Relaxed structures from a DFT study of interstitial H in amorphous In-W oxide (In:W = 14:1)

They can include metastable forms and reference structures, such as a clean host or a free molecule. Learned potentials proposed many of the starting structures, and made any amorphous part.

A periodic cell (HIn56O96W4, charge +1), relaxed in HSE06:
157
Lattice="12.7954 0 0 0 12.7954 0 0 0 12.7954" pbc="T T T"
O 7.104 2.432 0.16
O 1.673 1.547 0.295
O 0.206 8.349 0.369
O 5.144 12.719 0.375
O 8.318 12.584 0.476
O 0.357 4.839 0.596
O 9.82 10.007 0.611
O 3.932 9.983 0.734
In 1.517 9.929 0.794
In 1.373 6.66 0.966
O 5.508 7.024 1.144
In 11.12 8.499 1.125
O 4.093 2.739 1.181
In 0.371 0.29 1.343
In 5.067 4.736 1.265
In 6.745 0.825 1.424
In 1.853 3.335 1.375
O 11.076 0.295 1.471
O 7.227 5.021 1.526
O 9.761 6.716 1.466
In 11.372 4.065 1.623
O 2.883 5.221 1.563
O 9.574 2.962 1.688
In 8.036 10.719 1.748
In 7.623 7.037 1.88
O 1.887 11.593 1.905
O 12.76 2.582 2.066
O 2.217 8.258 2.079
In 4.315 8.361 2.108
In 4.358 11.574 2.081
O 11.58 10.482 2.599
O 6.423 11.856 2.602
In 8.001 3.61 2.776
O 7.668 8.906 2.753
O 11.758 8.054 3.088
O 3.567 0.347 3.195
O 6.632 1.987 3.26
In 4.34 2.261 3.285
O 4.98 4.37 3.378
In 10.77 12.577 3.428
O 0.192 0.252 3.543
O 11.41 4.861 3.503
In 10.339 6.633 3.54
O 4.109 9.927 3.468
O 8.898 11.794 3.463
O 2.346 3.129 3.591
In 2.974 5.202 3.685
O 1.211 6.343 3.993
O 3.873 7.132 3.953
In 12.551 2.221 4.064
In 1.953 12.092 4.101
O 8.351 6.562 4.16
In 2.02 8.235 4.215
W 11.854 9.773 4.213
O 0.927 10.023 4.23
O 10.673 1.507 4.62
In 7.373 12.407 4.655
O 8.41 3.698 4.796
In 8.001 8.664 4.876
O 10.113 8.951 4.878
O 11.396 11.224 5.095
O 5.425 12.21 5.133
In 5.2 10.118 5.194
In 12.642 5.521 5.251
O 6.044 8.194 5.27
In 6.566 2.887 5.412
O 4.573 2.224 5.522
O 0.292 3.466 5.532
In 5.136 6.362 5.453
O 10.757 6.371 5.677
O 12.322 8.438 5.742
O 2.038 0.834 5.78
In 2.436 2.951 5.794
O 3.197 4.919 5.805
O 7.357 10.531 5.831
O 3.086 11.197 5.802
In 8.845 5.362 6.006
O 7.846 1.276 6.182
O 6.258 4.792 6.196
In 4.194 0.338 6.44
O 2.202 8.617 6.381
In 9.96 1.992 6.461
W 10.755 8.211 6.683
O 8.895 7.773 6.786
O 10.357 3.965 7.073
O 0.547 5.519 7.254
O 4.626 9.988 7.292
W 2.646 10.079 7.278
H 8.902 11.619 7.256
O 11.908 1.454 7.524
O 4.584 6.643 7.462
O 10.688 9.805 7.451
In 1.083 0.592 7.668
In 12.448 3.65 7.685
In 2.591 5.68 7.666
O 1.635 2.859 7.769
O 1.326 11.211 7.75
In 6.655 10.746 7.909
O 5.876 12.705 7.912
O 8.132 5.353 7.971
O 11.19 7.293 8.222
O 8.632 11.736 8.178
O 3.312 0.74 8.313
In 5.842 4.919 8.296
In 7.484 1.178 8.429
O 9.401 1.913 8.606
O 6.821 8.902 8.702
In 8.15 7.295 8.834
O 6.544 3.06 8.919
In 4.859 8.136 8.881
O 3.794 4.363 8.989
O 2.943 9.443 8.973
In 9.427 4.073 9.131
In 10.248 10.725 9.268
O 2.622 6.803 9.376
In 11.359 1.241 9.625
In 2.644 2.515 9.55
O 11.593 3.445 9.667
O 6.3 6.47 9.715
O 11.796 11.951 9.74
In 4.755 0.18 9.762
O 0.911 1.007 9.778
O 9.559 8.71 9.815
O 9.725 6.09 10.02
O 12.447 8.791 10.054
W 11.273 7.447 10.162
O 5.646 11.143 10.271
O 6.848 0.835 10.449
O 12.443 6.167 10.508
In 1.745 8.227 10.54
O 4.336 2.06 10.814
In 3.204 5.34 10.849
In 0.981 11.928 10.789
O 4.604 8.386 10.943
In 6.341 2.963 11.046
O 1.781 3.812 10.987
O 9.2 11.177 11.013
O 8.384 3.907 11.057
O 3.157 12.321 11.13
In 12.593 4.256 11.359
O 10.446 1.161 11.512
O 1.94 10.039 11.481
In 4.142 10.364 11.515
In 7.22 11.888 11.562
In 5.84 6.963 11.764
In 8.741 9.151 11.778
O 5.08 4.931 11.89
O 10.592 7.676 11.883
O 2.374 6.86 11.993
In 9.262 5.72 12.106
O 7.839 7.234 12.314
O 10.722 4.248 12.405
In 9.206 2.462 12.482
O 12.693 11.701 12.544
In 3.6 1.144 12.573
In 10.498 12.068 12.562
O 7.084 10.075 12.655

A periodic cell (HIn56O96W4, charge +1), relaxed in r2SCAN:
157
Lattice="12.7954 0 0 0 12.7954 0 0 0 12.7954" pbc="T T T"
O 1.65 1.533 0.229
O 7.11 2.415 0.2
O 0.176 8.25 0.272
O 5.084 12.661 0.421
O 8.287 12.466 0.493
O 0.342 4.906 0.577
O 9.769 9.91 0.696
In 1.193 9.996 0.844
O 4.256 9.956 0.799
In 1.415 6.68 1.022
In 11.083 8.345 1.038
O 5.505 6.923 1.129
O 4.08 2.695 1.175
In 0.38 0.323 1.337
In 1.839 3.349 1.27
In 5.091 4.672 1.255
In 6.709 0.764 1.378
O 9.796 6.561 1.449
O 11.065 0.218 1.484
O 7.238 4.921 1.537
In 11.347 4.128 1.571
O 2.907 5.186 1.564
In 7.881 10.579 1.611
O 9.618 2.901 1.704
O 12.729 2.588 1.947
In 7.617 6.939 1.862
O 1.925 11.603 1.901
O 2.199 8.355 2.047
In 4.334 8.322 2.064
In 4.295 11.536 2.143
O 12.003 10.336 2.341
O 6.455 11.793 2.639
O 7.528 8.838 2.719
In 8.001 3.491 2.781
O 11.733 7.981 3.036
O 3.539 0.338 3.23
O 6.693 1.806 3.326
In 4.296 2.233 3.299
O 5 4.262 3.39
O 0.219 0.382 3.534
O 11.506 4.802 3.513
In 10.333 6.54 3.537
In 10.85 12.748 3.463
O 2.27 3.122 3.596
O 3.981 9.839 3.571
O 8.974 11.714 3.614
In 2.978 5.178 3.681
O 3.962 7.074 3.878
In 12.592 2.432 3.989
O 1.272 6.442 3.955
W 11.955 9.703 4.028
O 8.325 6.536 4.124
In 2.203 8.333 4.205
In 1.917 12.134 4.154
O 0.976 10.067 4.276
H 9.248 11.035 4.258
O 10.692 1.659 4.592
In 7.244 12.555 4.618
O 8.379 3.696 4.803
In 7.947 8.605 4.84
O 10.087 8.984 4.751
O 11.352 11.198 4.81
O 5.319 12.207 5.107
In 5.18 10.117 5.233
In 12.719 5.648 5.266
O 6.016 8.19 5.405
O 4.533 2.232 5.542
In 6.527 2.918 5.467
In 5.073 6.37 5.53
O 0.318 3.56 5.562
O 10.762 6.39 5.644
O 12.327 8.454 5.626
O 7.346 10.561 5.676
O 2.008 0.854 5.81
In 2.429 2.976 5.838
O 3.187 4.972 5.818
O 3.029 11.214 5.873
In 8.852 5.358 6.004
O 7.829 1.286 6.163
O 6.214 4.811 6.239
O 2.207 8.607 6.392
In 4.156 0.341 6.485
In 9.95 1.988 6.475
W 10.741 8.298 6.583
O 8.898 7.807 6.723
O 10.33 3.994 7.056
O 0.517 5.6 7.281
O 10.685 9.898 7.342
W 2.633 10.066 7.338
O 4.62 10.014 7.35
O 11.899 1.473 7.505
O 4.525 6.689 7.55
In 1.058 0.596 7.702
In 12.424 3.7 7.672
In 2.565 5.704 7.722
O 1.621 2.925 7.813
In 6.819 10.823 7.798
O 8.099 5.381 7.946
O 1.318 11.204 7.883
O 5.821 12.735 7.876
O 11.229 7.389 8.141
O 3.252 0.761 8.346
In 5.84 4.931 8.351
O 8.475 11.903 8.413
In 7.538 1.084 8.468
O 9.425 1.946 8.626
O 6.909 8.966 8.64
In 8.179 7.318 8.801
O 6.601 3.057 8.909
In 4.953 8.262 8.869
O 3.805 4.362 9.025
O 2.919 9.367 9.016
In 9.384 4.077 9.111
In 10.123 10.868 9.139
O 2.386 6.676 9.495
In 11.358 1.257 9.641
In 2.622 2.516 9.593
In 4.749 0.166 9.747
O 11.594 3.459 9.658
O 6.333 6.526 9.723
O 9.605 8.743 9.723
O 11.778 11.953 9.714
O 0.876 1.03 9.816
O 9.722 6.098 9.946
W 11.305 7.515 10.062
O 12.506 8.829 10.091
O 5.623 11.129 10.266
O 6.829 0.851 10.499
O 12.414 6.185 10.463
In 1.82 8.219 10.672
In 0.973 11.88 10.744
O 4.333 2.049 10.819
In 3.219 5.32 10.905
O 4.581 8.394 10.926
In 6.325 2.97 11.048
O 1.806 3.778 11.117
O 8.363 3.905 11.06
O 9.281 11.109 11.064
O 3.136 12.304 11.108
In 12.598 4.285 11.331
In 7.285 11.833 11.434
O 10.436 1.115 11.54
O 1.969 10.04 11.608
In 4.174 10.38 11.595
In 8.784 9.089 11.719
In 5.823 6.968 11.764
O 10.543 7.67 11.819
O 5.139 4.868 11.87
In 9.263 5.707 12.021
O 2.568 6.879 12.127
O 10.713 4.219 12.355
O 7.837 7.198 12.351
In 9.21 2.457 12.477
O 7.061 9.986 12.504
In 3.584 1.102 12.558
O 12.701 11.655 12.556
In 10.495 11.999 12.576

A periodic cell (HIn56O96W4, charge +1), relaxed in HSE06:
157
Lattice="12.7954 0 0 0 12.7954 0 0 0 12.7954" pbc="T T T"
O 7.128 2.413 0.16
O 1.673 1.536 0.3
O 0.226 8.329 0.365
O 5.099 12.681 0.435
O 8.29 12.47 0.493
O 0.361 4.872 0.578
O 9.77 9.943 0.668
In 1.527 9.916 0.805
O 3.958 9.963 0.754
In 1.409 6.654 0.977
O 5.515 6.983 1.127
In 11.124 8.454 1.079
O 4.104 2.705 1.172
In 0.375 0.283 1.324
In 1.847 3.332 1.348
In 5.078 4.694 1.252
In 6.737 0.788 1.366
O 11.061 0.274 1.489
O 9.793 6.667 1.455
In 11.364 4.116 1.592
O 7.212 4.96 1.555
O 2.903 5.187 1.569
In 7.918 10.594 1.626
O 9.59 2.969 1.685
In 7.636 6.969 1.849
O 1.877 11.585 1.91
O 12.735 2.604 2.01
O 2.24 8.256 2.086
In 4.343 8.327 2.098
In 4.355 11.549 2.117
O 11.644 10.486 2.536
O 6.5 11.823 2.626
O 7.582 8.853 2.726
In 7.987 3.531 2.782
O 11.754 8.057 3.067
O 3.559 0.328 3.197
O 6.697 1.831 3.289
In 4.325 2.229 3.284
O 4.999 4.275 3.374
O 0.228 0.331 3.532
O 11.432 4.837 3.508
In 10.355 6.615 3.523
O 4.138 9.889 3.471
In 10.886 12.629 3.455
O 2.326 3.116 3.59
In 3.001 5.172 3.689
O 8.988 11.711 3.689
O 3.905 7.098 3.947
In 12.534 2.327 4.015
O 1.231 6.34 3.963
O 8.365 6.555 4.135
W 11.894 9.764 4.145
In 1.946 12.112 4.121
In 2.062 8.227 4.211
O 0.951 10.017 4.188
H 9.203 11.026 4.343
O 10.667 1.554 4.6
In 7.249 12.581 4.615
O 8.332 3.731 4.796
O 10.085 9.021 4.821
In 7.956 8.592 4.85
O 11.428 11.233 5.03
O 5.343 12.209 5.12
In 5.201 10.12 5.205
In 12.668 5.55 5.252
O 6.02 8.187 5.376
O 4.551 2.217 5.523
In 6.517 2.944 5.483
O 0.305 3.484 5.533
In 5.054 6.395 5.563
O 10.772 6.407 5.643
O 12.315 8.472 5.698
O 7.348 10.556 5.661
O 2.038 0.828 5.807
In 2.428 2.95 5.807
O 3.175 4.939 5.823
O 3.044 11.172 5.796
In 8.903 5.354 5.991
O 7.817 1.306 6.154
O 6.155 4.812 6.27
O 2.195 8.609 6.347
In 4.173 0.336 6.48
In 9.959 1.956 6.476
W 10.744 8.276 6.639
O 8.902 7.798 6.738
O 10.353 3.959 7.027
O 0.513 5.529 7.244
O 4.617 10.02 7.309
W 2.651 10.052 7.28
O 10.671 9.854 7.411
O 11.912 1.46 7.511
O 4.493 6.697 7.562
In 1.075 0.588 7.69
In 12.436 3.654 7.672
In 2.554 5.664 7.709
O 1.638 2.896 7.788
In 6.853 10.823 7.757
O 1.369 11.202 7.823
O 8.135 5.371 7.923
O 5.834 12.713 7.886
O 11.207 7.351 8.173
O 3.282 0.758 8.34
In 5.836 4.923 8.362
O 8.488 11.904 8.389
In 7.541 1.074 8.467
O 9.419 1.949 8.606
O 6.907 8.97 8.601
In 8.18 7.313 8.793
In 4.971 8.266 8.843
O 6.603 3.057 8.922
O 2.93 9.318 8.944
O 3.81 4.362 9.027
In 9.395 4.08 9.1
In 10.112 10.879 9.16
O 2.314 6.618 9.471
In 11.355 1.255 9.632
In 2.641 2.513 9.57
O 11.593 3.451 9.655
O 6.347 6.525 9.696
O 11.767 11.966 9.697
In 4.752 0.161 9.751
O 0.89 1.016 9.79
O 9.585 8.735 9.757
O 9.712 6.107 9.961
W 11.282 7.51 10.098
O 12.497 8.798 10.066
O 5.616 11.14 10.303
O 6.829 0.831 10.486
O 12.371 6.182 10.505
In 1.801 8.213 10.575
O 4.34 2.044 10.819
In 0.957 11.909 10.761
In 3.19 5.32 10.893
O 4.603 8.387 10.898
In 6.345 2.943 11.035
O 1.789 3.775 11.055
O 8.385 3.92 11.051
O 9.266 11.125 11.07
O 3.134 12.319 11.128
In 12.598 4.277 11.33
O 10.421 1.146 11.523
O 1.953 10.038 11.497
In 4.152 10.367 11.545
In 7.279 11.833 11.455
In 5.831 6.963 11.747
In 8.783 9.103 11.741
O 10.568 7.705 11.847
O 5.106 4.913 11.874
In 9.282 5.729 12.026
O 2.514 6.901 12.072
O 7.839 7.199 12.327
O 10.728 4.254 12.378
In 9.226 2.499 12.469
O 7.059 9.999 12.543
O 12.674 11.708 12.528
In 3.591 1.118 12.563
In 10.494 12.048 12.575

A periodic cell (HIn56O96W4, charge +1), relaxed in r2SCAN:
157
Lattice="12.7954 0 0 0 12.7954 0 0 0 12.7954" pbc="T T T"
O 7.03 2.496 0.237
O 1.625 1.54 0.255
O 5.096 12.658 0.312
O 0.213 8.29 0.378
O 8.299 12.638 0.44
O 0.359 4.755 0.684
O 3.988 9.937 0.722
O 9.774 10.02 0.667
In 1.527 9.885 0.767
In 1.382 6.595 1.045
O 5.502 6.964 1.101
In 11.129 8.537 1.137
O 4.106 2.654 1.171
In 5.13 4.643 1.189
In 0.374 0.25 1.317
O 11.069 0.324 1.422
In 6.678 0.796 1.386
In 1.87 3.282 1.418
O 7.339 5.031 1.412
O 2.961 5.156 1.534
O 9.716 6.818 1.468
In 11.392 3.859 1.735
In 7.991 10.711 1.734
O 9.546 2.837 1.758
In 7.583 7.071 1.823
O 1.957 11.57 1.835
O 2.269 8.248 2.048
In 4.378 8.355 2.087
In 4.31 11.555 2.054
O 0.052 2.475 2.255
O 11.57 10.476 2.58
O 6.375 11.823 2.573
In 7.914 3.568 2.739
O 7.508 8.906 2.776
O 11.799 8.019 3.109
O 3.53 0.329 3.197
O 6.648 1.866 3.31
In 4.386 2.202 3.291
O 5.141 4.284 3.318
O 8.888 11.764 3.432
In 10.742 12.577 3.38
O 0.157 0.019 3.478
O 11.381 4.924 3.486
In 10.278 6.648 3.504
O 4.005 9.897 3.525
O 2.447 3.135 3.622
In 3.114 5.184 3.645
O 1.308 6.344 3.849
O 3.997 7.109 3.906
In 1.972 12.006 4.084
O 8.328 6.572 4.235
In 2.143 8.253 4.174
W 11.884 9.733 4.178
O 0.951 9.997 4.182
In 0.005 1.923 4.287
In 7.396 12.477 4.636
O 10.776 1.437 4.658
O 8.399 3.665 4.753
In 7.996 8.69 4.893
O 10.131 8.903 4.851
In 12.711 5.502 5.088
O 5.422 12.25 5.062
In 5.217 10.157 5.188
O 11.386 11.152 5.152
O 6.049 8.232 5.42
In 6.564 2.879 5.452
O 0.324 3.499 5.507
In 5.143 6.403 5.533
O 1.732 0.945 5.639
O 4.548 2.229 5.554
O 10.779 6.365 5.696
O 12.359 8.444 5.747
In 2.481 3.001 5.826
O 3.266 4.983 5.791
O 7.351 10.565 5.755
O 3.058 11.317 5.847
In 8.757 5.311 6.002
O 7.85 1.286 6.18
O 6.303 4.817 6.22
O 2.265 8.659 6.313
In 9.957 1.989 6.446
In 4.26 0.327 6.462
W 10.794 8.035 6.632
H 10.914 10.575 6.635
O 8.928 7.826 6.813
O 10.321 4.002 7.026
O 0.515 5.613 7.128
O 10.716 9.91 7.346
W 2.662 10.094 7.296
O 4.633 10.077 7.314
O 11.915 1.515 7.494
O 4.541 6.677 7.533
In 1.057 0.599 7.641
In 12.425 3.732 7.634
In 2.557 5.681 7.669
O 1.64 2.986 7.777
O 1.319 11.205 7.816
In 6.816 10.828 7.854
O 5.84 12.757 7.894
O 8.146 5.395 8
O 3.233 0.761 8.234
In 5.844 4.924 8.342
O 11.237 7.385 8.258
O 8.502 11.915 8.373
In 7.571 1.09 8.482
O 9.443 1.97 8.62
O 6.897 8.959 8.671
In 4.951 8.242 8.844
O 6.599 3.059 8.901
In 8.188 7.32 8.88
O 2.926 9.352 8.948
O 3.807 4.367 9.004
In 9.423 4.09 9.154
In 10.093 10.845 9.176
O 2.371 6.662 9.431
In 11.36 1.282 9.609
In 2.593 2.523 9.56
In 4.733 0.194 9.72
O 11.598 3.509 9.653
O 6.32 6.515 9.711
O 11.752 11.964 9.688
O 0.882 1.024 9.759
O 9.588 8.752 9.784
O 9.738 6.111 10.081
O 12.489 8.824 10.107
W 11.28 7.514 10.248
O 5.635 11.147 10.236
O 6.812 0.875 10.498
O 12.414 6.199 10.633
In 1.779 8.19 10.599
In 0.931 11.879 10.717
O 4.302 2.058 10.78
In 3.171 5.311 10.879
O 4.554 8.383 10.9
In 6.321 2.975 11.035
O 1.754 3.782 11.047
O 8.377 3.882 11.092
O 9.215 11.156 11.063
O 3.115 12.317 11.052
In 12.557 4.246 11.418
O 10.456 1.17 11.504
O 1.967 10.032 11.475
In 4.164 10.387 11.512
In 7.223 11.882 11.512
In 5.807 6.965 11.737
O 5.116 4.878 11.837
In 8.736 9.155 11.777
O 10.565 7.786 11.928
O 2.452 6.852 12.087
In 9.204 5.655 12.172
O 7.824 7.242 12.288
In 3.553 1.111 12.526
In 9.167 2.392 12.529
O 10.701 4.206 12.508
O 12.687 11.635 12.525
In 10.501 12.056 12.535
O 7.043 10.069 12.636

A periodic cell (HIn56O96W4, charge +1), relaxed in HSE06:
157
Lattice="12.7954 0 0 0 12.7954 0 0 0 12.7954" pbc="T T T"
O 7.079 2.458 0.193
O 1.632 1.547 0.292
O 0.207 8.308 0.42
O 5.076 12.706 0.373
O 8.29 12.585 0.454
O 0.361 4.765 0.658
O 3.978 9.947 0.735
O 9.797 10.009 0.654
In 1.551 9.877 0.781
In 1.379 6.605 1.002
O 5.493 7.012 1.086
In 11.116 8.519 1.136
O 4.075 2.699 1.168
In 5.072 4.691 1.221
In 0.373 0.245 1.312
O 11.075 0.327 1.421
In 6.704 0.789 1.388
In 1.849 3.295 1.435
O 7.237 5.04 1.491
O 9.711 6.791 1.464
O 2.915 5.181 1.564
O 9.548 2.909 1.727
In 11.397 3.906 1.727
In 8.011 10.701 1.736
In 7.583 7.077 1.757
O 1.942 11.564 1.842
O 2.26 8.23 2.057
In 4.351 8.35 2.101
In 4.33 11.559 2.073
O 0.029 2.515 2.259
O 11.536 10.506 2.618
O 6.398 11.811 2.575
In 7.912 3.571 2.728
O 7.613 8.874 2.764
O 11.742 8.052 3.115
O 3.544 0.323 3.214
O 6.613 1.91 3.256
In 4.359 2.217 3.273
O 5.051 4.305 3.34
O 8.897 11.794 3.431
In 10.748 12.593 3.374
O 0.162 0.046 3.464
O 11.383 4.942 3.492
In 10.276 6.648 3.501
O 4.049 9.897 3.51
O 2.417 3.129 3.627
In 3.06 5.187 3.675
O 1.276 6.347 3.92
O 3.953 7.11 3.936
In 1.964 12.028 4.082
In 2.101 8.241 4.181
W 11.872 9.759 4.193
O 0.938 9.995 4.164
In 12.788 1.94 4.274
O 8.377 6.557 4.299
O 10.781 1.425 4.674
O 8.356 3.668 4.738
In 7.411 12.435 4.653
In 8.008 8.654 4.887
O 10.134 8.941 4.897
In 12.691 5.484 5.131
O 5.452 12.211 5.088
In 5.231 10.123 5.179
O 11.414 11.163 5.178
In 6.548 2.866 5.435
O 6.057 8.197 5.361
O 4.545 2.195 5.543
O 0.31 3.486 5.518
In 5.135 6.38 5.526
O 1.702 0.944 5.638
O 10.793 6.381 5.724
O 12.354 8.462 5.743
O 7.362 10.524 5.745
In 2.475 2.974 5.825
O 3.236 4.952 5.808
O 3.055 11.334 5.838
In 8.801 5.273 5.994
O 7.845 1.277 6.165
O 6.248 4.776 6.234
O 2.251 8.694 6.306
In 4.293 0.307 6.469
In 9.964 1.952 6.462
W 10.799 8.058 6.63
H 10.977 10.585 6.671
O 8.952 7.875 6.84
O 10.324 3.966 7.013
O 0.519 5.564 7.163
W 2.671 10.112 7.277
O 4.633 10.069 7.278
O 10.765 9.924 7.376
O 11.911 1.496 7.516
O 4.539 6.677 7.517
In 1.067 0.6 7.641
In 12.433 3.694 7.644
In 2.56 5.67 7.67
O 1.642 2.933 7.772
In 6.843 10.807 7.822
O 1.338 11.213 7.801
O 5.853 12.721 7.916
O 8.156 5.396 7.962
O 3.263 0.746 8.234
In 5.84 4.909 8.338
O 11.256 7.421 8.254
O 8.505 11.897 8.37
In 7.568 1.071 8.49
O 9.429 1.961 8.611
O 6.88 8.952 8.654
In 4.944 8.228 8.833
O 6.61 3.063 8.93
In 8.184 7.319 8.858
O 2.944 9.373 8.927
O 3.804 4.363 8.997
In 9.412 4.084 9.128
In 10.104 10.856 9.18
O 2.408 6.677 9.415
In 2.61 2.514 9.55
In 11.359 1.276 9.616
O 11.591 3.492 9.65
In 4.732 0.174 9.738
O 6.327 6.506 9.691
O 11.751 11.975 9.7
O 0.899 1.013 9.752
O 9.595 8.753 9.795
O 9.737 6.123 10.022
O 12.506 8.805 10.132
W 11.286 7.521 10.222
O 5.619 11.152 10.3
O 6.812 0.848 10.491
O 12.383 6.189 10.595
In 1.811 8.208 10.566
In 0.94 11.903 10.738
O 4.306 2.047 10.783
In 3.166 5.31 10.863
O 4.564 8.379 10.887
In 6.338 2.945 11.039
O 1.747 3.79 11.002
O 8.398 3.912 11.076
O 9.228 11.158 11.064
O 3.113 12.323 11.081
In 12.564 4.253 11.394
O 10.436 1.183 11.5
O 1.964 10.028 11.485
In 4.149 10.375 11.529
In 7.239 11.864 11.515
In 5.809 6.956 11.718
In 8.759 9.155 11.778
O 5.083 4.908 11.856
O 10.565 7.744 11.914
O 2.421 6.849 12.049
In 9.26 5.695 12.099
O 7.827 7.221 12.27
In 3.551 1.132 12.538
In 9.197 2.454 12.505
O 10.721 4.238 12.49
O 12.676 11.677 12.511
In 10.496 12.077 12.535
O 7.079 10.049 12.638

A periodic cell (HIn56O96W4, charge -1), relaxed in r2SCAN:
157
Lattice="12.7954 0 0 0 12.7954 0 0 0 12.7954" pbc="T T T"
O 1.595 1.557 0.24
O 0.242 8.185 0.196
O 7.078 2.422 0.261
O 8.285 12.571 0.422
O 4.979 12.653 0.432
O 0.377 4.889 0.595
O 9.814 9.938 0.692
In 1.243 9.953 0.743
O 4.257 9.937 0.843
In 1.475 6.649 1.047
In 11.143 8.357 0.993
O 4.049 2.636 1.241
O 5.514 6.898 1.192
In 0.416 0.24 1.319
In 1.828 3.326 1.348
In 5.12 4.609 1.31
O 11.133 0.184 1.425
In 6.637 0.719 1.376
O 9.782 6.612 1.436
In 11.358 4.101 1.601
O 7.265 4.927 1.558
O 2.945 5.145 1.602
O 9.639 2.836 1.706
In 7.948 10.694 1.698
O 1.961 11.598 1.695
In 7.615 6.963 1.888
O 12.73 2.592 2.025
O 2.224 8.351 2.042
In 4.369 8.332 2.114
O 12.107 10.265 2.226
In 4.147 11.547 2.174
O 6.285 11.766 2.612
In 7.994 3.427 2.736
O 7.505 8.884 2.712
O 11.794 7.938 2.971
O 6.638 1.799 3.317
O 8.8 11.954 3.316
O 3.37 0.274 3.384
In 4.235 2.152 3.353
O 5.02 4.192 3.428
In 10.669 12.763 3.387
O 0.176 0.316 3.51
O 11.458 4.874 3.492
In 10.298 6.612 3.53
O 2.269 3.124 3.644
O 3.917 9.831 3.645
In 3.03 5.167 3.717
O 1.31 6.44 3.904
O 3.986 7.078 3.907
W 11.963 9.684 3.937
In 12.626 2.326 4.056
O 8.287 6.582 4.115
In 2.203 8.351 4.206
O 0.965 10.094 4.262
In 1.76 12.192 4.468
O 10.689 1.645 4.588
O 11.25 11.146 4.629
In 7.271 12.536 4.569
O 10.12 8.867 4.668
O 8.376 3.714 4.759
In 7.967 8.69 4.817
In 12.706 5.655 5.176
In 5.192 10.16 5.233
O 5.329 12.242 5.16
In 6.496 2.966 5.39
O 6.03 8.235 5.43
O 4.529 2.26 5.561
O 0.301 3.579 5.554
In 5.054 6.434 5.61
O 10.74 6.38 5.634
O 12.337 8.455 5.574
O 7.344 10.584 5.689
O 3.211 5.014 5.845
In 2.416 3.027 5.919
O 2.002 0.984 5.976
In 8.791 5.396 5.981
O 2.967 11.287 6.08
O 7.804 1.346 6.165
O 6.239 4.854 6.226
H 0.191 11.937 6.166
In 9.897 2.079 6.435
O 2.218 8.671 6.386
In 4.156 0.393 6.543
W 10.757 8.268 6.537
O 8.899 7.829 6.697
O 10.253 4.063 7.067
O 0.447 5.733 7.184
O 10.668 9.886 7.269
O 4.67 10.009 7.391
In 0.609 0.198 7.543
O 11.838 1.668 7.456
W 2.739 10.002 7.459
O 4.505 6.67 7.627
In 12.391 3.82 7.661
In 2.499 5.587 7.79
In 6.833 10.838 7.796
O 1.707 3.43 7.891
O 8.072 5.44 7.944
O 5.846 12.721 7.898
O 11.21 7.397 8.137
O 3.398 0.911 8.391
In 7.532 1.115 8.442
In 5.859 4.944 8.364
O 1.564 11.065 8.394
O 8.47 11.924 8.427
O 9.408 1.976 8.63
O 6.959 8.991 8.666
In 8.219 7.341 8.813
O 6.716 3.116 8.95
In 5.059 8.201 8.952
O 3.041 9.039 9.006
In 9.301 4.089 9.123
O 3.934 4.355 9.122
In 10.124 10.871 9.072
O 11.798 12.03 9.362
In 2.56 2.459 9.526
O 0.866 0.993 9.58
In 11.337 1.332 9.59
O 2.181 6.452 9.598
O 11.582 3.51 9.662
O 9.625 8.766 9.725
In 4.783 0.21 9.785
O 6.369 6.532 9.772
O 9.691 6.106 9.97
W 11.304 7.53 10.052
O 12.531 8.813 10.085
O 5.646 11.156 10.299
O 6.85 0.884 10.5
O 12.357 6.176 10.494
In 1.049 11.819 10.557
In 1.882 8.118 10.701
O 4.327 2.083 10.869
In 3.236 5.197 10.957
O 4.67 8.411 11.004
O 9.343 11.111 11.027
In 6.315 2.984 11.081
O 1.791 3.684 11.12
O 8.371 3.899 11.125
O 3.131 12.31 11.081
In 12.607 4.278 11.349
In 7.347 11.856 11.406
O 10.453 1.113 11.494
O 2.053 9.98 11.533
In 4.232 10.403 11.653
In 5.819 6.926 11.832
O 10.538 7.7 11.815
In 8.79 9.108 11.754
O 5.177 4.826 11.941
In 9.274 5.71 12.059
O 2.697 6.817 12.173
O 10.727 4.217 12.394
O 7.837 7.212 12.37
O 12.716 11.64 12.361
In 3.516 1.109 12.543
In 9.189 2.39 12.493
In 10.544 11.987 12.533
O 7.12 10.065 12.555
